Relaxed structures from a DFT study of Sn on Ga's site at the Ga core of the Lomer edge dislocation in GaP (F-43m)

They can include metastable forms and reference structures, such as a clean host or a free molecule. Learned potentials proposed many of the starting structures, and made any amorphous part.

The defect in the dipole's cell (Ga279P280Sn, charge -1), relaxed in r2SCAN:
560
Lattice="19.1433 -19.3605 -1.9294 19.1434 19.3605 1.9258 0 0 15.4207" pbc="T T T"
Ga 19.159 -17.296 -0.002
P 21.18 -15.917 -0.003
P 17.375 -15.842 -0.002
Ga 19.668 -11.76 -0.001
Ga 23.496 -11.808 -0.002
Ga 15.912 -11.671 -0.002
Ga 12.146 -11.514 -0.001
P 25.493 -10.469 -0.003
P 21.603 -10.381 -0.001
P 10.207 -10.257 0
P 14.077 -10.262 -0.001
P 17.824 -10.333 -0.001
Ga 8.284 -6.426 0.004
Ga 12.126 -6.422 0.001
Ga 15.887 -6.314 0.002
Ga 19.612 -6.22 -0.001
Ga 23.473 -6.207 -0.002
Ga 27.393 -6.149 -0.002
Ga 31.31 -6.149 -0.003
P 10.203 -5.177 0.014
P 6.451 -5.03 0.007
P 13.964 -5.03 0.006
P 17.67 -4.842 0.001
P 21.485 -4.827 -0.002
P 25.374 -4.777 -0.001
P 33.329 -4.775 -0.004
P 29.352 -4.701 -0.003
Ga 8.989 -1.172 0.017
Ga 11.41 -1.164 0.045
Ga 5.304 -0.79 0.003
Ga 15.108 -0.784 0.006
Ga 1.45 -0.709 0.001
Ga 18.966 -0.71 -0.001
Ga 22.855 -0.666 -0.001
Ga 35.848 -0.665 -0.004
Ga 26.781 -0.585 -0.003
Ga 31.918 -0.584 -0.003
P 18.776 -18.642 1.925
Ga 21.395 -14.55 1.925
Ga 17.597 -14.493 1.926
P 23.406 -13.205 1.925
P 19.553 -13.123 1.926
P 15.837 -12.992 1.926
Ga 10.207 -8.969 1.927
Ga 14.073 -8.972 1.927
Ga 17.833 -8.995 1.927
Ga 21.614 -8.992 1.926
Ga 25.491 -9.036 1.925
P 8.27 -7.71 1.931
P 12.144 -7.707 1.929
P 15.952 -7.626 1.929
P 19.699 -7.589 1.927
P 23.544 -7.613 1.926
P 27.415 -7.584 1.925
Ga 10.205 -3.882 1.932
Ga 6.566 -3.713 1.929
Ga 13.85 -3.711 1.929
Ga 17.483 -3.479 1.927
Ga 21.309 -3.449 1.925
Ga 25.251 -3.371 1.926
Ga 33.451 -3.37 1.923
Ga 29.35 -3.253 1.922
P 8.449 -2.43 1.93
P 11.965 -2.433 1.939
P 4.908 -2.128 1.929
P 15.506 -2.126 1.928
P 19.299 -2.061 1.926
P 23.163 -2.033 1.926
P 35.539 -2.031 1.923
P 27.17 -1.927 1.924
P 31.531 -1.927 1.924
Ga 7.856 1.839 1.931
Ga 12.557 1.844 1.933
Ga 3.879 2.018 1.929
Ga 16.536 2.021 1.928
Ga 20.4 2.064 1.927
Ga 24.156 2.128 1.925
Ga 34.543 2.128 1.925
Ga 27.698 2.558 1.927
Ga 31.001 2.557 1.923
P 10.208 2.983 1.928
P 5.988 3.331 1.927
P 14.428 3.334 1.927
P 18.379 3.445 1.927
P 22.182 3.52 1.925
P 25.757 3.769 1.925
P 32.943 3.768 1.924
P 29.35 4.109 1.925
Ga 8.271 7.413 1.928
Ga 12.146 7.416 1.928
Ga 16.065 7.557 1.929
Ga 19.89 7.604 1.926
Ga 23.646 7.691 1.925
Ga 27.411 7.847 1.925
P 10.208 8.873 1.927
P 14.067 8.894 1.928
P 17.956 8.984 1.927
P 21.734 9.03 1.926
P 25.48 9.1 1.925
Ga 23.671 13.048 1.928
Ga 19.948 13.143 1.926
Ga 16.088 13.157 1.926
P 18.075 14.536 1.927
P 21.889 14.521 1.927
Ga 19.159 -17.296 3.852
P 21.18 -15.917 3.852
P 17.375 -15.843 3.854
Ga 19.669 -11.76 3.853
Ga 23.496 -11.808 3.852
Ga 15.912 -11.671 3.853
Ga 12.146 -11.515 3.854
P 25.493 -10.47 3.852
P 21.604 -10.381 3.853
P 10.207 -10.257 3.854
P 14.077 -10.263 3.854
P 17.824 -10.334 3.853
Ga 8.29 -6.417 3.854
Ga 12.123 -6.415 3.854
Ga 15.881 -6.308 3.854
Ga 19.609 -6.218 3.853
Ga 23.471 -6.206 3.853
Ga 27.393 -6.146 3.852
Ga 31.309 -6.146 3.852
P 10.206 -5.165 3.854
P 6.456 -5.023 3.854
P 13.959 -5.022 3.854
P 17.667 -4.839 3.854
P 21.484 -4.826 3.853
P 25.373 -4.776 3.854
P 33.33 -4.774 3.851
P 29.351 -4.696 3.852
Ga 8.994 -1.181 3.854
Ga 11.416 -1.18 3.854
Ga 5.312 -0.786 3.855
Ga 15.101 -0.783 3.854
Ga 1.453 -0.709 3.855
Ga 18.963 -0.708 3.853
Ga 22.853 -0.666 3.854
Ga 35.849 -0.664 3.851
Ga 26.778 -0.587 3.852
Ga 31.92 -0.586 3.852
P 7.42 0.516 3.854
P 12.992 0.517 3.854
P 3.512 0.67 3.855
P 16.903 0.672 3.853
P 20.783 0.718 3.854
P 24.653 0.81 3.852
P 34.047 0.808 3.852
P 28.232 1.284 3.854
P 30.467 1.285 3.851
Ga 10.208 4.455 3.854
Ga 6.152 4.717 3.854
Ga 14.264 4.72 3.853
Ga 18.164 4.812 3.854
Ga 21.96 4.869 3.852
Ga 25.657 5.087 3.853
Ga 33.043 5.086 3.852
Ga 29.35 5.352 3.852
P 8.249 5.964 3.854
P 12.167 5.966 3.854
P 16.154 6.158 3.854
P 20.004 6.24 3.853
P 23.72 6.37 3.852
P 27.419 6.567 3.852
P 31.282 6.567 3.852
Ga 10.208 10.32 3.854
Ga 14.069 10.326 3.855
Ga 17.946 10.373 3.853
Ga 21.725 10.367 3.854
Ga 25.483 10.387 3.854
P 23.606 11.735 3.855
P 12.145 11.776 3.855
P 16.015 11.751 3.854
P 19.86 11.775 3.854
Ga 18.251 15.913 3.854
Ga 22.076 15.88 3.854
P 20.26 17.3 3.854
P 18.775 -18.642 5.78
Ga 17.597 -14.492 5.781
Ga 21.394 -14.549 5.779
P 23.406 -13.204 5.78
P 19.553 -13.122 5.781
P 15.837 -12.992 5.781
Ga 10.207 -8.969 5.781
Ga 14.073 -8.972 5.78
Ga 17.833 -8.995 5.78
Ga 21.614 -8.992 5.781
Ga 25.491 -9.037 5.779
P 8.27 -7.71 5.778
P 12.144 -7.707 5.779
P 15.952 -7.626 5.779
P 19.699 -7.589 5.78
P 23.544 -7.613 5.78
P 27.415 -7.585 5.779
Ga 10.205 -3.882 5.777
Ga 6.566 -3.713 5.78
Ga 13.849 -3.71 5.78
Ga 17.483 -3.479 5.78
Ga 21.309 -3.449 5.78
Ga 25.251 -3.371 5.781
Ga 33.451 -3.37 5.779
Ga 29.35 -3.253 5.782
P 8.448 -2.43 5.778
P 11.964 -2.432 5.77
P 4.908 -2.128 5.78
P 15.506 -2.126 5.78
P 19.299 -2.061 5.78
P 23.163 -2.033 5.781
P 35.539 -2.031 5.778
P 27.17 -1.927 5.78
P 31.531 -1.927 5.78
Ga 7.856 1.839 5.777
Ga 12.558 1.844 5.776
Ga 3.879 2.018 5.782
Ga 16.536 2.021 5.779
Ga 20.4 2.065 5.781
Ga 24.156 2.128 5.78
Ga 34.543 2.128 5.779
Ga 27.698 2.558 5.781
Ga 31 2.558 5.777
P 10.208 2.983 5.781
P 5.988 3.331 5.782
P 14.428 3.334 5.78
P 18.379 3.445 5.782
P 22.182 3.52 5.781
P 25.757 3.769 5.78
P 32.942 3.768 5.779
P 29.35 4.11 5.78
Ga 8.271 7.413 5.781
Ga 12.146 7.415 5.78
Ga 16.065 7.556 5.779
Ga 19.889 7.603 5.78
Ga 23.644 7.689 5.781
Ga 27.412 7.846 5.78
P 10.208 8.872 5.781
P 14.068 8.893 5.782
P 17.956 8.984 5.779
P 21.734 9.029 5.78
P 25.479 9.096 5.78
Ga 19.95 13.144 5.781
Ga 23.677 13.053 5.78
Ga 16.088 13.157 5.781
P 18.076 14.536 5.781
P 21.892 14.522 5.78
Ga 19.157 -17.296 7.707
P 21.178 -15.915 7.707
P 17.374 -15.842 7.708
Ga 19.668 -11.76 7.708
Ga 23.496 -11.808 7.707
Ga 15.912 -11.671 7.708
Ga 12.146 -11.514 7.709
P 25.493 -10.469 7.707
P 21.604 -10.381 7.708
P 10.207 -10.257 7.709
P 14.077 -10.262 7.708
P 17.824 -10.333 7.708
Ga 8.284 -6.426 7.705
Ga 12.125 -6.422 7.707
Ga 15.887 -6.314 7.706
Ga 19.612 -6.22 7.707
Ga 23.473 -6.207 7.707
Ga 27.393 -6.149 7.708
Ga 31.31 -6.149 7.707
P 10.203 -5.176 7.695
P 6.45 -5.031 7.702
P 13.963 -5.03 7.702
P 17.669 -4.842 7.706
P 21.485 -4.827 7.707
P 25.374 -4.777 7.708
P 33.329 -4.775 7.706
P 29.352 -4.702 7.707
Ga 8.988 -1.174 7.691
Ga 11.409 -1.162 7.664
Ga 5.305 -0.789 7.706
Ga 15.108 -0.783 7.702
Ga 1.45 -0.71 7.709
Ga 18.966 -0.71 7.707
Ga 22.855 -0.666 7.708
Ga 35.848 -0.665 7.706
Ga 26.781 -0.585 7.707
Ga 31.918 -0.584 7.707
P 7.414 0.517 7.705
P 12.997 0.52 7.706
P 3.509 0.671 7.71
P 16.906 0.672 7.707
P 20.784 0.718 7.709
P 24.655 0.808 7.707
P 34.046 0.808 7.707
P 28.232 1.286 7.709
P 30.467 1.286 7.706
Ga 10.21 4.458 7.703
Ga 6.152 4.718 7.707
Ga 14.268 4.729 7.7
Ga 18.166 4.813 7.707
Ga 21.959 4.87 7.708
Ga 25.657 5.087 7.708
Ga 33.043 5.086 7.707
Ga 29.35 5.352 7.708
P 8.249 5.965 7.709
P 12.168 5.968 7.708
P 16.157 6.162 7.707
P 20.005 6.242 7.708
P 23.72 6.37 7.709
P 27.419 6.567 7.708
P 31.282 6.567 7.707
Ga 10.208 10.32 7.709
Ga 14.07 10.326 7.709
Ga 17.946 10.371 7.708
Ga 21.725 10.367 7.707
Ga 25.483 10.388 7.706
P 23.606 11.735 7.705
P 12.145 11.776 7.709
P 16.016 11.75 7.708
P 19.86 11.774 7.708
Ga 18.251 15.913 7.709
Ga 22.076 15.88 7.707
P 20.261 17.3 7.708
P 11.975 -2.483 9.545
P 18.769 -18.641 9.635
Ga 17.596 -14.493 9.636
Ga 21.394 -14.55 9.635
P 23.406 -13.204 9.635
P 19.553 -13.122 9.636
P 15.837 -12.991 9.636
Ga 10.206 -8.971 9.636
Ga 14.073 -8.973 9.637
Ga 17.834 -8.996 9.636
Ga 21.614 -8.992 9.636
Ga 25.491 -9.037 9.635
P 8.271 -7.706 9.637
P 12.143 -7.708 9.635
P 15.952 -7.626 9.635
P 19.7 -7.589 9.635
P 23.544 -7.613 9.635
P 27.415 -7.585 9.635
Ga 10.194 -3.916 9.624
Ga 6.545 -3.732 9.63
Ga 13.885 -3.737 9.636
Ga 17.495 -3.488 9.634
Ga 21.313 -3.451 9.635
Ga 25.253 -3.372 9.636
Ga 33.45 -3.37 9.633
Ga 29.35 -3.253 9.632
P 8.44 -2.458 9.6
P 4.903 -2.13 9.634
P 15.517 -2.13 9.628
P 19.304 -2.062 9.635
P 23.166 -2.033 9.636
P 35.538 -2.032 9.633
P 27.171 -1.927 9.635
P 31.531 -1.927 9.635
Ga 7.851 1.841 9.623
Ga 12.562 1.879 9.604
Ga 3.875 2.018 9.635
Ga 16.543 2.022 9.63
Ga 20.403 2.064 9.636
Ga 24.157 2.128 9.635
Ga 34.543 2.128 9.635
Ga 27.698 2.557 9.637
Ga 31.001 2.558 9.634
P 10.21 2.988 9.636
P 5.986 3.334 9.636
P 14.438 3.348 9.63
P 18.383 3.448 9.636
P 22.183 3.521 9.635
P 25.757 3.769 9.635
P 32.942 3.769 9.634
P 29.35 4.109 9.635
Ga 8.272 7.413 9.636
Ga 12.146 7.416 9.635
Ga 16.065 7.556 9.636
Ga 19.89 7.603 9.635
Ga 23.646 7.691 9.636
Ga 27.411 7.847 9.635
P 10.208 8.873 9.637
P 14.068 8.894 9.637
P 17.956 8.984 9.636
P 21.734 9.03 9.636
P 25.48 9.1 9.635
Ga 23.671 13.047 9.633
Ga 19.948 13.142 9.635
Ga 16.088 13.156 9.636
P 18.075 14.535 9.636
P 21.889 14.52 9.634
Ga 19.157 -17.296 11.563
P 21.178 -15.915 11.563
P 17.374 -15.842 11.564
Ga 19.669 -11.76 11.564
Ga 23.496 -11.809 11.563
Ga 15.912 -11.671 11.564
Ga 12.146 -11.514 11.564
P 25.493 -10.47 11.562
P 21.604 -10.381 11.564
P 10.207 -10.257 11.564
P 14.077 -10.262 11.564
P 17.824 -10.333 11.564
Ga 8.288 -6.421 11.565
Ga 12.124 -6.426 11.565
Ga 15.891 -6.317 11.564
Ga 19.613 -6.222 11.564
Ga 23.473 -6.207 11.563
Ga 27.394 -6.147 11.563
Ga 31.31 -6.146 11.562
P 10.21 -5.167 11.565
P 6.453 -5.027 11.565
P 13.962 -5.035 11.564
P 17.671 -4.842 11.564
P 21.486 -4.827 11.563
P 25.374 -4.776 11.564
P 33.329 -4.775 11.561
P 29.352 -4.696 11.563
Ga 8.762 -1.263 11.565
Sn 11.369 -1.141 11.566
Ga 5.266 -0.793 11.565
Ga 15.168 -0.807 11.565
Ga 1.44 -0.711 11.566
Ga 18.98 -0.712 11.564
Ga 22.859 -0.667 11.564
Ga 35.845 -0.665 11.561
Ga 26.78 -0.587 11.563
Ga 31.918 -0.586 11.563
P 7.367 0.546 11.565
P 13.104 0.611 11.565
P 3.49 0.677 11.566
P 16.928 0.682 11.563
P 20.793 0.72 11.564
P 24.657 0.81 11.563
P 34.045 0.809 11.562
P 28.233 1.285 11.564
P 30.467 1.285 11.561
Ga 10.212 4.46 11.564
Ga 6.153 4.718 11.565
Ga 14.266 4.727 11.564
Ga 18.166 4.813 11.564
Ga 21.961 4.87 11.563
Ga 25.657 5.087 11.563
Ga 33.043 5.086 11.562
Ga 29.35 5.352 11.563
P 8.25 5.965 11.565
P 12.168 5.969 11.564
P 16.156 6.161 11.564
P 20.006 6.241 11.563
P 23.72 6.371 11.563
P 27.419 6.568 11.563
P 31.282 6.568 11.562
Ga 10.209 10.32 11.565
Ga 14.07 10.326 11.565
Ga 17.945 10.372 11.563
Ga 21.725 10.367 11.563
Ga 25.485 10.389 11.564
P 23.607 11.736 11.562
P 12.145 11.776 11.565
P 16.015 11.751 11.564
P 19.86 11.774 11.563
Ga 18.249 15.912 11.563
Ga 22.07 15.876 11.562
P 20.258 17.299 11.563
P 18.775 -18.642 13.491
Ga 17.597 -14.492 13.492
Ga 21.394 -14.549 13.491
P 23.406 -13.204 13.491
P 19.553 -13.121 13.492
P 15.837 -12.991 13.492
Ga 10.207 -8.97 13.493
Ga 14.073 -8.973 13.492
Ga 17.834 -8.996 13.492
Ga 21.614 -8.992 13.492
Ga 25.491 -9.037 13.49
P 8.271 -7.707 13.493
P 12.143 -7.708 13.493
P 15.952 -7.626 13.493
P 19.7 -7.589 13.492
P 23.544 -7.613 13.491
P 27.415 -7.584 13.49
Ga 10.195 -3.916 13.506
Ga 6.545 -3.732 13.499
Ga 13.886 -3.738 13.492
Ga 17.496 -3.488 13.494
Ga 21.313 -3.451 13.492
Ga 25.253 -3.372 13.492
Ga 33.45 -3.37 13.489
Ga 29.35 -3.254 13.493
P 8.441 -2.457 13.529
P 4.903 -2.131 13.496
P 15.517 -2.13 13.5
P 19.304 -2.062 13.492
P 23.166 -2.033 13.492
P 35.538 -2.031 13.489
P 27.171 -1.927 13.491
P 31.531 -1.927 13.49
Ga 7.851 1.841 13.507
Ga 12.561 1.879 13.526
Ga 3.875 2.018 13.496
Ga 16.544 2.021 13.496
Ga 20.403 2.065 13.493
Ga 24.157 2.128 13.49
Ga 34.543 2.127 13.49
Ga 27.698 2.558 13.491
Ga 31.001 2.558 13.488
P 10.21 2.988 13.493
P 5.986 3.334 13.494
P 14.439 3.348 13.498
P 18.383 3.448 13.493
P 22.184 3.521 13.492
P 25.757 3.77 13.491
P 32.942 3.769 13.49
P 29.35 4.11 13.49
Ga 8.272 7.413 13.493
Ga 12.146 7.416 13.494
Ga 16.065 7.556 13.493
Ga 19.89 7.603 13.491
Ga 23.645 7.691 13.491
Ga 27.411 7.846 13.49
P 10.208 8.872 13.492
P 14.068 8.893 13.493
P 17.956 8.983 13.491
P 21.734 9.03 13.491
P 25.48 9.099 13.491
Ga 23.672 13.048 13.491
Ga 19.948 13.142 13.491
Ga 16.088 13.156 13.492
P 18.075 14.535 13.492
P 21.89 14.52 13.491
P 11.976 -2.485 13.586
P 7.413 0.517 15.424
P 12.996 0.519 15.423
P 3.509 0.671 15.422
P 16.906 0.672 15.42
P 20.784 0.718 15.42
P 24.655 0.808 15.418
P 34.046 0.807 15.418
P 28.232 1.286 15.419
P 30.467 1.286 15.416
Ga 10.209 4.458 15.427
Ga 6.152 4.718 15.423
Ga 14.268 4.729 15.428
Ga 18.166 4.813 15.422
Ga 21.96 4.871 15.419
Ga 25.657 5.087 15.419
Ga 33.043 5.086 15.417
Ga 29.35 5.352 15.418
P 8.249 5.965 15.42
P 12.168 5.968 15.421
P 16.157 6.162 15.422
P 20.005 6.242 15.419
P 23.72 6.371 15.419
P 27.419 6.568 15.418
P 31.282 6.567 15.418
Ga 10.208 10.32 15.42
Ga 14.07 10.326 15.42
Ga 17.946 10.371 15.419
Ga 21.725 10.367 15.419
Ga 25.485 10.389 15.418
P 23.607 11.736 15.419
P 12.145 11.776 15.419
P 16.016 11.75 15.419
P 19.86 11.774 15.419
Ga 18.249 15.912 15.42
Ga 22.07 15.876 15.42
P 20.257 17.299 15.42
